Relaxed surfaces of BiRb2Au3Sr2 (R-3m)

Miller indices refer to the conventional cell with roughly a = 5.5 Å, c = 29.1 Å. A slab's termination, or an adsorbate's site, needn't be the most stable one. Unless it was free, the lattice is the bulk crystal's, which may come from another functional.

A (0001) slab (12 Au, 4 Bi, 8 Rb and 8 Sr atoms), relaxed in r2SCAN+rVV10:
32
Lattice="5.5578 0 0 0 9.6263 0 0 0 34.45" pbc="T T F"
Au 0 9.601 8.15
Rb 2.779 1.648 8.676
Rb 0 6.4 8.82
Au 0 3.275 10.575
Au 2.779 7.942 10.594
Sr 0 9.606 11.229
Sr 2.779 4.839 11.477
Bi 2.779 1.587 12.475
Bi 0 6.439 12.646
Sr 0 3.181 13.876
Sr 2.779 8.053 13.868
Au 0 0.002 14.558
Au 2.779 4.806 14.625
Rb 2.779 1.595 16.234
Rb 0 6.425 16.27
Au 0 3.212 17.228
Au 2.779 8.019 17.222
Rb 0 0.009 18.216
Rb 2.779 4.806 18.18
Au 0 6.425 19.825
Au 2.779 1.602 19.892
Sr 0 3.178 20.582
Sr 2.779 8.05 20.574
Bi 2.779 4.792 21.804
Bi 0 0.017 21.975
Sr 0 6.392 22.973
Sr 2.779 1.624 23.221
Au 0 3.289 23.856
Au 2.779 7.956 23.875
Rb 2.779 4.831 25.63
Rb 0 9.583 25.775
Au 2.779 1.63 26.3

A (0001) slab (6 Au, 2 Bi, 4 Rb and 4 Sr atoms), relaxed in r2SCAN+rVV10 with the first 8 atoms held:
16
Lattice="5.5578 0 0 -2.7789 4.8132 0 0 0 33.488" pbc="T T F"
Bi 2.779 1.604 12.588
Sr 0 3.209 13.887
Au 0 0 14.564
Rb 2.779 1.604 16.263
Au 0 3.209 17.225
Rb 0 0 18.187
Au 2.779 1.604 19.886
Sr 0 3.209 20.563
Au 0 0 8.252
Rb 2.779 1.604 8.574
Au 0 3.209 10.783
Sr 0 0 11.269
Bi 0 0 21.933
Sr 2.779 1.604 23.047
Au 0 3.209 23.875
Rb 0 0 25.701

A (01-18) slab (12 Au, 4 Bi, 8 Rb and 8 Sr atoms), relaxed in r2SCAN+rVV10:
32
Lattice="5.5578 0 0 0 15.8356 0 0 0 24.9128" pbc="T T F"
Rb 2.779 2.425 7.814
Rb 2.779 14.289 7.955
Au 0 0.583 8.237
Bi 0 8.223 8.239
Sr 2.779 6.232 8.337
Au 0 11.814 8.319
Sr 2.779 10.133 8.513
Au 0 4.583 8.63
Au 2.779 12.335 10.788
Rb 0 14.245 10.761
Sr 0 2.325 10.892
Au 2.779 8.036 10.911
Au 2.779 0.611 11.109
Bi 2.779 4.308 11.109
Sr 0 6.364 11.303
Rb 0 10.359 11.33
Rb 2.779 10.301 13.583
Sr 2.779 14.296 13.61
Bi 0 0.517 13.804
Au 0 4.214 13.803
Sr 2.779 2.5 14.021
Au 0 12.624 14.001
Au 0 8.325 14.125
Rb 2.779 6.416 14.152
Au 2.779 0.242 16.283
Sr 0 10.527 16.4
Au 2.779 8.847 16.594
Sr 0 14.428 16.576
Au 2.779 4.241 16.676
Bi 2.779 12.437 16.674
Rb 0 6.371 16.958
Rb 0 2.4 17.099
